Relaxed structures from a DFT study of interstitial Mg at the threading edge (a-type) dislocation in GaN (P63mc)

They can include metastable forms and reference structures, such as a clean host or a free molecule. Learned potentials proposed many of the starting structures, and made any amorphous part.

The defect in the dipole's cell (Ga340MgN340), relaxed in r2SCAN:
681
Lattice="27.1075 0 -0.0001 1.6682 27.6389 -0.0003 0 0 10.3674" pbc="T T T"
Ga 19.441 0.187 0
Ga 22.801 0.176 0.004
Ga 26.211 0.347 0.008
Ga 2.514 0.538 0.007
Ga 5.907 0.7 0.003
Ga 9.26 0.708 0
Ga 24.449 2.933 0.001
Ga 0.716 3.083 0.002
Ga 4.133 3.284 0.002
Ga 7.592 3.469 0.001
Ga 27.41 8.506 0
Ga 3.339 8.714 0
Ga 25.778 11.23 -0.001
Ga 3.093 14.429 -0.001
Ga 1.548 17.142 0.005
Ga 4.579 17.324 0.004
Ga 7.653 17.399 0
Ga 24.087 19.506 0.014
Ga 27.027 19.851 0.021
Ga 2.974 20.038 0.011
Ga 6.08 20.143 0.005
Ga 9.205 20.165 0.001
Ga 24.911 22.428 0.02
Ga 28.233 22.684 0.011
Ga 4.381 22.836 0.006
Ga 7.614 22.908 0.002
Ga 22.806 25.027 0.022
Ga 26.282 25.237 0.02
Ga 19.226 25.301 0.001
Ga 2.581 25.441 0.011
Ga 5.933 25.588 0.005
Ga 9.241 25.639 0.001
N 21.259 19.569 1.838
N 18.041 8.448 1.943
N 21.165 8.379 1.944
N 24.299 8.4 1.946
N 27.411 8.515 1.946
N 14.952 8.596 1.941
N 3.345 8.731 1.94
N 11.939 8.813 1.931
N 6.173 9.139 1.894
N 9.125 9.197 1.884
N 19.655 11.201 1.932
N 22.715 11.163 1.934
N 25.768 11.247 1.938
N 16.625 11.347 1.934
N 1.667 11.449 1.938
N 13.634 11.554 1.932
N 4.599 11.765 1.925
N 10.7 11.83 1.919
N 7.642 11.919 1.917
N 21.198 13.949 1.917
N 24.224 13.975 1.928
N 18.195 14.096 1.923
N 27.219 14.17 1.935
N 15.214 14.31 1.93
N 3.074 14.449 1.937
N 12.237 14.528 1.93
N 6.11 14.619 1.933
N 9.19 14.643 1.931
N 22.711 16.699 1.909
N 19.741 16.829 1.907
N 25.692 16.868 1.926
N 16.776 17.065 1.92
N 1.541 17.16 1.944
N 4.574 17.337 1.943
N 13.782 17.26 1.933
N 7.653 17.409 1.94
N 10.736 17.382 1.937
N 24.165 19.544 1.93
N 18.38 19.809 1.919
N 15.382 19.992 1.934
N 6.086 20.148 1.949
N 12.316 20.116 1.941
N 9.207 20.171 1.945
N 20.266 22.544 1.852
N 17.21 22.656 1.932
N 14.03 22.806 1.945
N 22.79 0.141 1.974
N 19.435 0.151 1.969
N 16.025 0.335 1.961
N 26.212 0.318 1.971
N 2.514 0.508 1.969
N 12.639 0.524 1.962
N 5.907 0.679 1.971
N 9.26 0.689 1.969
N 17.813 2.926 1.961
N 21.127 2.868 1.962
N 24.444 2.905 1.965
N 0.716 3.053 1.966
N 14.445 3.089 1.96
N 4.133 3.251 1.97
N 11.043 3.288 1.965
N 7.592 3.459 1.981
N 19.519 5.626 1.954
N 22.768 5.61 1.956
N 16.254 5.72 1.955
N 26.04 5.675 1.959
N 2.261 5.832 1.964
N 12.937 5.894 1.958
N 5.68 6.102 1.975
N 9.524 6.17 1.97
N 27.056 19.869 1.956
N 2.987 20.049 1.951
N 25.137 22.5 1.955
N 28.301 22.691 1.959
N 4.403 22.831 1.958
N 7.619 22.902 1.955
N 10.829 22.893 1.951
N 22.76 24.971 1.99
N 19.247 25.237 1.961
N 26.299 25.228 1.981
N 2.591 25.42 1.969
N 15.87 25.412 1.954
N 5.937 25.57 1.965
N 9.242 25.625 1.962
N 12.54 25.567 1.958
Ga 21.693 21.36 2.13
Ga 22.692 18.513 2.526
Ga 19.789 18.655 2.531
Ga 19.462 2.013 2.591
Ga 22.788 2.003 2.594
Ga 16.09 2.175 2.59
Ga 26.167 2.152 2.597
Ga 2.464 2.341 2.6
Ga 12.701 2.364 2.592
Ga 5.892 2.533 2.601
Ga 9.289 2.547 2.597
Ga 21.14 4.716 2.59
Ga 17.865 4.775 2.588
Ga 24.417 4.751 2.592
Ga 0.632 4.886 2.595
Ga 14.551 4.926 2.588
Ga 4.023 5.081 2.601
Ga 11.165 5.126 2.593
Ga 7.576 5.32 2.635
Ga 19.583 7.47 2.589
Ga 22.739 7.453 2.59
Ga 25.894 7.515 2.593
Ga 16.445 7.562 2.588
Ga 1.91 7.654 2.596
Ga 13.351 7.715 2.589
Ga 4.942 7.865 2.597
Ga 10.352 7.922 2.59
Ga 21.176 10.217 2.586
Ga 24.266 10.237 2.589
Ga 18.098 10.288 2.586
Ga 15.062 10.439 2.586
Ga 27.333 10.354 2.593
Ga 3.238 10.568 2.591
Ga 12.069 10.65 2.584
Ga 6.157 10.933 2.59
Ga 9.153 10.978 2.585
Ga 19.661 13.031 2.578
Ga 22.718 12.991 2.581
Ga 25.772 13.078 2.588
Ga 16.646 13.187 2.579
Ga 1.671 13.286 2.59
Ga 13.659 13.395 2.582
Ga 4.633 13.577 2.592
Ga 10.686 13.636 2.587
Ga 7.655 13.715 2.59
Ga 21.196 15.765 2.562
Ga 24.244 15.795 2.574
Ga 18.199 15.929 2.562
Ga 27.243 15.998 2.591
Ga 15.223 16.149 2.578
Ga 3.103 16.275 2.595
Ga 6.129 16.434 2.594
Ga 12.228 16.351 2.586
Ga 9.187 16.458 2.591
Ga 25.684 18.679 2.599
Ga 16.826 18.896 2.574
Ga 1.517 18.991 2.603
Ga 13.814 19.089 2.584
Ga 4.56 19.163 2.598
Ga 7.65 19.234 2.593
Ga 10.747 19.207 2.589
Ga 18.69 21.601 2.564
Ga 26.788 21.682 2.609
Ga 15.569 21.813 2.577
Ga 2.836 21.871 2.598
Ga 12.403 21.944 2.585
Ga 6.028 21.976 2.594
Ga 9.22 22 2.59
Ga 20.912 24.279 2.577
Ga 24.661 24.256 2.618
Ga 17.49 24.473 2.576
Ga 28.062 24.5 2.601
Ga 14.16 24.635 2.583
Ga 4.301 24.657 2.596
Ga 7.6 24.735 2.593
Ga 10.874 24.727 2.589
Ga 22.781 26.874 2.595
Ga 19.349 27.069 2.589
Ga 26.217 27.055 2.602
Ga 2.522 27.247 2.6
Ga 15.952 27.245 2.588
Ga 5.911 27.408 2.597
Ga 12.582 27.409 2.59
Ga 9.251 27.469 2.594
Ga 7.666 8.432 2.718
Ga 23.861 21.307 2.728
N 21.14 4.725 4.548
N 17.868 4.785 4.547
N 14.56 4.94 4.547
N 19.585 7.466 4.536
N 22.738 7.451 4.538
N 25.889 7.513 4.538
N 1.896 7.645 4.534
N 16.454 7.553 4.533
N 13.374 7.699 4.527
N 4.914 7.84 4.526
N 10.393 7.892 4.517
N 7.675 8.138 4.513
N 21.175 10.204 4.528
N 24.271 10.224 4.531
N 18.092 10.27 4.527
N 27.343 10.335 4.532
N 15.056 10.417 4.527
N 3.252 10.548 4.53
N 12.063 10.629 4.523
N 6.176 10.887 4.508
N 9.142 10.937 4.501
N 19.649 13.007 4.516
N 22.724 12.97 4.518
N 25.793 13.053 4.525
N 16.628 13.162 4.52
N 1.694 13.263 4.53
N 13.643 13.372 4.524
N 4.655 13.551 4.524
N 10.673 13.613 4.518
N 7.659 13.693 4.517
N 21.19 15.727 4.493
N 24.274 15.755 4.504
N 18.173 15.898 4.501
N 27.266 15.976 4.53
N 15.211 16.13 4.522
N 3.121 16.255 4.533
N 12.217 16.334 4.525
N 6.138 16.419 4.53
N 9.186 16.444 4.527
N 22.728 18.431 4.461
N 19.786 18.611 4.477
N 25.685 18.66 4.529
N 16.85 18.887 4.515
N 1.516 18.977 4.544
N 13.824 19.078 4.53
N 4.562 19.154 4.541
N 7.653 19.227 4.538
N 10.751 19.199 4.534
N 18.849 21.605 4.513
N 15.623 21.811 4.537
N 12.422 21.945 4.542
N 6.026 21.981 4.55
N 9.226 22.003 4.545
N 20.951 24.24 4.537
N 17.516 24.476 4.545
N 14.173 24.646 4.548
N 19.46 2.028 4.556
N 22.791 2.023 4.559
N 16.095 2.192 4.552
N 26.167 2.182 4.558
N 2.465 2.374 4.562
N 12.705 2.388 4.556
N 5.895 2.555 4.569
N 9.29 2.565 4.567
N 24.416 4.767 4.55
N 0.628 4.908 4.553
N 4.021 5.109 4.562
N 11.173 5.148 4.557
N 7.587 5.328 4.593
N 23.685 21.273 4.618
N 26.738 21.687 4.57
N 2.823 21.875 4.556
N 24.627 24.298 4.586
N 28.051 24.526 4.568
N 4.298 24.677 4.559
N 7.602 24.75 4.554
N 10.88 24.739 4.551
N 22.78 26.889 4.569
N 19.361 27.077 4.554
N 26.215 27.085 4.567
N 2.522 27.279 4.563
N 15.96 27.264 4.552
N 5.913 27.434 4.562
N 12.586 27.428 4.556
N 9.254 27.488 4.559
Ga 19.442 0.179 5.184
Ga 22.802 0.174 5.188
Ga 16.026 0.362 5.184
Ga 26.214 0.35 5.192
Ga 2.515 0.54 5.191
Ga 12.638 0.551 5.183
Ga 5.908 0.7 5.187
Ga 9.261 0.708 5.184
Ga 21.129 2.889 5.182
Ga 24.449 2.933 5.184
Ga 17.813 2.95 5.18
Ga 0.716 3.085 5.186
Ga 14.447 3.116 5.179
Ga 4.133 3.285 5.186
Ga 11.043 3.321 5.18
Ga 7.592 3.469 5.185
Ga 19.521 5.636 5.177
Ga 22.769 5.622 5.18
Ga 16.259 5.731 5.174
Ga 26.038 5.69 5.18
Ga 2.255 5.847 5.177
Ga 12.944 5.904 5.169
Ga 5.68 6.127 5.173
Ga 9.515 6.204 5.165
Ga 18.043 8.441 5.177
Ga 21.166 8.377 5.178
Ga 24.298 8.398 5.181
Ga 27.409 8.507 5.183
Ga 14.959 8.581 5.177
Ga 3.339 8.713 5.184
Ga 11.951 8.791 5.176
Ga 6.21 9.084 5.165
Ga 9.103 9.143 5.157
Ga 19.651 11.187 5.175
Ga 22.718 11.152 5.178
Ga 25.777 11.232 5.182
Ga 16.618 11.328 5.175
Ga 1.679 11.431 5.182
Ga 13.628 11.532 5.174
Ga 4.622 11.738 5.178
Ga 10.685 11.802 5.173
Ga 7.646 11.895 5.174
Ga 21.196 13.926 5.17
Ga 24.238 13.953 5.177
Ga 18.184 14.071 5.17
Ga 27.235 14.152 5.182
Ga 15.202 14.286 5.172
Ga 3.094 14.428 5.183
Ga 12.223 14.506 5.177
Ga 6.12 14.603 5.182
Ga 9.186 14.627 5.179
Ga 22.73 16.64 5.151
Ga 19.731 16.769 5.156
Ga 25.698 16.855 5.186
Ga 16.774 17.039 5.172
Ga 1.551 17.14 5.188
Ga 13.776 17.238 5.177
Ga 4.581 17.323 5.188
Ga 7.654 17.398 5.184
Ga 10.731 17.368 5.182
Ga 24.117 19.546 5.176
Ga 18.438 19.765 5.168
Ga 27.027 19.85 5.194
Ga 2.976 20.038 5.194
Ga 15.407 19.967 5.178
Ga 6.083 20.143 5.189
Ga 12.325 20.104 5.182
Ga 9.209 20.165 5.185
Ga 24.989 22.451 5.229
Ga 17.273 22.645 5.184
Ga 28.263 22.69 5.197
Ga 4.392 22.837 5.192
Ga 14.055 22.804 5.179
Ga 7.619 22.908 5.187
Ga 10.838 22.896 5.183
Ga 22.816 25.009 5.195
Ga 26.292 25.246 5.2
Ga 19.25 25.255 5.188
Ga 2.586 25.445 5.194
Ga 15.875 25.428 5.181
Ga 5.936 25.589 5.189
Ga 9.243 25.639 5.185
Ga 12.543 25.581 5.181
Ga 20.369 22.564 5.296
Ga 21.322 19.251 5.352
N 16.028 0.334 7.145
N 12.642 0.52 7.146
N 17.813 2.926 7.145
N 21.128 2.867 7.146
N 24.444 2.904 7.149
N 0.715 3.05 7.15
N 14.446 3.088 7.143
N 11.044 3.287 7.149
N 19.519 5.625 7.138
N 22.769 5.609 7.139
N 16.254 5.719 7.139
N 26.041 5.674 7.143
N 2.261 5.83 7.148
N 12.937 5.893 7.142
N 18.041 8.446 7.126
N 21.165 8.377 7.127
N 24.299 8.398 7.129
N 27.412 8.514 7.13
N 14.952 8.595 7.124
N 3.345 8.731 7.123
N 11.939 8.813 7.114
N 6.173 9.139 7.077
N 9.125 9.197 7.068
N 19.654 11.196 7.115
N 22.716 11.158 7.117
N 25.77 11.242 7.121
N 16.624 11.345 7.117
N 1.667 11.45 7.123
N 13.634 11.554 7.116
N 4.599 11.766 7.109
N 10.7 11.83 7.102
N 7.642 11.92 7.101
N 21.197 13.935 7.101
N 24.229 13.961 7.108
N 18.193 14.09 7.107
N 27.218 14.171 7.12
N 15.214 14.311 7.114
N 3.073 14.451 7.12
N 12.237 14.529 7.114
N 6.109 14.62 7.117
N 9.19 14.644 7.114
N 22.721 16.644 7.064
N 19.738 16.798 7.077
N 25.683 16.869 7.118
N 16.782 17.068 7.111
N 1.537 17.163 7.128
N 4.572 17.339 7.127
N 13.784 17.261 7.117
N 7.652 17.41 7.124
N 10.736 17.382 7.121
N 24.13 19.512 7.094
N 18.409 19.805 7.085
N 27.035 19.867 7.134
N 2.978 20.049 7.135
N 15.396 19.988 7.116
N 6.082 20.148 7.133
N 12.322 20.115 7.124
N 9.208 20.17 7.129
N 20.459 22.483 7.121
N 17.274 22.631 7.128
N 4.39 22.828 7.144
N 14.05 22.799 7.131
N 7.617 22.9 7.14
N 10.835 22.89 7.136
N 19.26 25.23 7.145
N 15.881 25.401 7.141
N 5.934 25.568 7.149
N 9.243 25.623 7.146
N 12.545 25.563 7.143
N 22.79 0.141 7.158
N 19.438 0.152 7.153
N 26.208 0.311 7.155
N 2.513 0.505 7.153
N 5.907 0.678 7.155
N 9.261 0.687 7.153
N 4.133 3.249 7.154
N 7.592 3.458 7.165
N 5.68 6.101 7.159
N 9.524 6.169 7.154
N 21.317 19.519 7.154
N 25 22.466 7.188
N 28.261 22.684 7.151
N 22.774 24.974 7.169
N 26.282 25.207 7.166
N 2.584 25.414 7.154
Ga 18.858 21.593 7.704
Ga 20.939 24.218 7.739
Ga 19.462 2.013 7.774
Ga 22.789 2.002 7.777
Ga 26.165 2.148 7.781
Ga 16.091 2.173 7.772
Ga 2.463 2.339 7.783
Ga 12.703 2.362 7.775
Ga 5.892 2.531 7.785
Ga 9.289 2.546 7.781
Ga 21.14 4.715 7.774
Ga 17.865 4.774 7.771
Ga 24.417 4.75 7.776
Ga 0.632 4.884 7.779
Ga 14.551 4.925 7.771
Ga 4.023 5.08 7.784
Ga 11.165 5.125 7.777
Ga 7.576 5.319 7.818
Ga 19.583 7.469 7.772
Ga 22.739 7.452 7.774
Ga 25.894 7.513 7.777
Ga 16.444 7.561 7.772
Ga 1.91 7.652 7.78
Ga 13.35 7.714 7.773
Ga 4.942 7.864 7.781
Ga 10.352 7.922 7.774
Ga 21.176 10.214 7.77
Ga 24.267 10.235 7.773
Ga 18.097 10.285 7.77
Ga 15.061 10.438 7.77
Ga 27.334 10.351 7.777
Ga 3.238 10.569 7.775
Ga 12.069 10.65 7.768
Ga 6.157 10.934 7.774
Ga 9.153 10.978 7.769
Ga 19.658 13.025 7.763
Ga 22.72 12.984 7.766
Ga 25.776 13.07 7.773
Ga 16.643 13.184 7.765
Ga 1.671 13.287 7.775
Ga 13.659 13.396 7.766
Ga 4.633 13.578 7.776
Ga 10.686 13.637 7.771
Ga 7.655 13.715 7.774
Ga 21.196 15.749 7.751
Ga 24.247 15.772 7.773
Ga 18.198 15.92 7.762
Ga 27.242 15.999 7.777
Ga 15.226 16.152 7.763
Ga 3.1 16.277 7.779
Ga 6.127 16.436 7.778
Ga 12.229 16.352 7.77
Ga 9.187 16.459 7.774
Ga 22.722 18.421 7.77
Ga 19.78 18.624 7.753
Ga 25.677 18.677 7.79
Ga 16.851 18.908 7.76
Ga 1.506 18.995 7.785
Ga 13.824 19.091 7.768
Ga 4.554 19.165 7.781
Ga 7.649 19.235 7.777
Ga 10.75 19.208 7.773
Ga 26.743 21.671 7.798
Ga 15.611 21.81 7.751
Ga 2.817 21.869 7.783
Ga 12.415 21.943 7.767
Ga 6.022 21.976 7.778
Ga 9.222 22 7.773
Ga 24.621 24.264 7.809
Ga 17.516 24.456 7.752
Ga 28.051 24.498 7.788
Ga 14.168 24.63 7.766
Ga 4.297 24.655 7.781
Ga 7.599 24.734 7.777
Ga 10.877 24.725 7.772
Ga 22.777 26.872 7.774
Ga 26.211 27.044 7.784
Ga 19.354 27.059 7.763
Ga 2.519 27.242 7.784
Ga 15.958 27.239 7.769
Ga 5.91 27.406 7.78
Ga 12.584 27.407 7.773
Ga 9.252 27.467 7.777
Ga 7.666 8.433 7.902
Ga 23.788 21.172 7.89
N 22.786 18.366 9.645
N 19.738 18.585 9.645
N 19.46 2.033 9.739
N 22.791 2.025 9.742
N 16.091 2.201 9.734
N 26.165 2.179 9.742
N 2.463 2.372 9.745
N 12.704 2.389 9.739
N 21.14 4.726 9.732
N 17.868 4.787 9.73
N 24.416 4.766 9.734
N 0.628 4.907 9.736
N 14.559 4.943 9.73
N 4.02 5.108 9.745
N 11.172 5.148 9.74
N 19.585 7.466 9.719
N 22.738 7.45 9.721
N 25.889 7.512 9.722
N 1.896 7.644 9.718
N 16.454 7.553 9.716
N 13.373 7.7 9.711
N 4.914 7.84 9.709
N 10.393 7.892 9.701
N 7.674 8.139 9.697
N 21.174 10.201 9.712
N 24.271 10.222 9.715
N 18.092 10.269 9.711
N 27.344 10.333 9.716
N 15.056 10.417 9.711
N 3.252 10.548 9.713
N 12.063 10.629 9.706
N 6.176 10.887 9.691
N 9.142 10.937 9.684
N 19.648 13.003 9.7
N 22.723 12.965 9.703
N 25.795 13.047 9.71
N 16.629 13.161 9.705
N 1.693 13.265 9.714
N 13.643 13.372 9.708
N 4.654 13.552 9.707
N 10.673 13.613 9.702
N 7.659 13.693 9.701
N 21.187 15.721 9.682
N 24.27 15.738 9.701
N 18.185 15.895 9.697
N 27.261 15.982 9.713
N 15.21 16.129 9.705
N 3.118 16.256 9.717
N 12.217 16.333 9.709
N 6.136 16.42 9.714
N 9.184 16.444 9.711
N 25.686 18.68 9.715
N 16.827 18.892 9.703
N 1.513 18.98 9.726
N 13.814 19.078 9.712
N 4.559 19.155 9.724
N 7.65 19.227 9.721
N 10.746 19.199 9.717
N 23.492 21.256 9.74
N 18.818 21.586 9.681
N 26.682 21.678 9.749
N 15.606 21.81 9.713
N 2.802 21.875 9.738
N 12.416 21.945 9.723
N 6.019 21.981 9.733
N 9.221 22.003 9.728
N 20.933 24.301 9.72
N 17.516 24.476 9.731
N 14.17 24.647 9.731
N 4.294 24.676 9.743
N 7.6 24.75 9.738
N 10.878 24.739 9.734
N 19.353 27.103 9.732
N 26.209 27.076 9.749
N 2.518 27.275 9.746
N 15.959 27.266 9.735
N 5.912 27.433 9.745
N 12.584 27.429 9.739
N 9.253 27.488 9.743
N 5.894 2.555 9.753
N 9.289 2.565 9.75
N 7.586 5.328 9.776
N 24.597 24.29 9.776
N 28.039 24.521 9.752
N 22.777 26.897 9.752
Mg 21.365 19.596 10.143
Ga 9.514 6.204 10.349
Ga 6.21 9.084 10.348
Ga 9.103 9.143 10.341
Ga 22.717 16.653 10.349
Ga 19.753 16.818 10.333
Ga 16.78 17.038 10.344
Ga 17.239 22.64 10.347
Ga 20.226 22.671 10.331
Ga 16.018 0.375 10.366
Ga 12.636 0.553 10.365
Ga 21.13 2.89 10.365
Ga 17.812 2.954 10.363
Ga 14.444 3.12 10.363
Ga 11.042 3.322 10.363
Ga 19.521 5.637 10.361
Ga 22.769 5.622 10.363
Ga 16.259 5.732 10.357
Ga 26.038 5.69 10.364
Ga 2.255 5.846 10.361
Ga 12.943 5.906 10.352
Ga 5.68 6.127 10.356
Ga 18.043 8.44 10.361
Ga 21.166 8.376 10.362
Ga 24.298 8.397 10.364
Ga 14.959 8.581 10.36
Ga 11.951 8.792 10.36
Ga 19.651 11.186 10.359
Ga 22.717 11.15 10.361
Ga 16.618 11.329 10.358
Ga 1.679 11.432 10.365
Ga 13.627 11.532 10.358
Ga 4.622 11.738 10.361
Ga 10.685 11.802 10.357
Ga 7.646 11.896 10.358
Ga 21.194 13.928 10.351
Ga 24.238 13.946 10.363
Ga 18.187 14.075 10.352
Ga 27.232 14.155 10.365
Ga 15.204 14.286 10.355
Ga 12.224 14.506 10.36
Ga 6.119 14.603 10.365
Ga 9.186 14.627 10.363
Ga 25.684 16.859 10.362
Ga 13.776 17.238 10.36
Ga 10.73 17.368 10.365
Ga 18.439 19.728 10.352
Ga 15.394 19.968 10.361
Ga 12.318 20.104 10.365
Ga 14.045 22.806 10.359
Ga 10.833 22.896 10.365
Ga 15.87 25.432 10.361
Ga 12.54 25.583 10.364
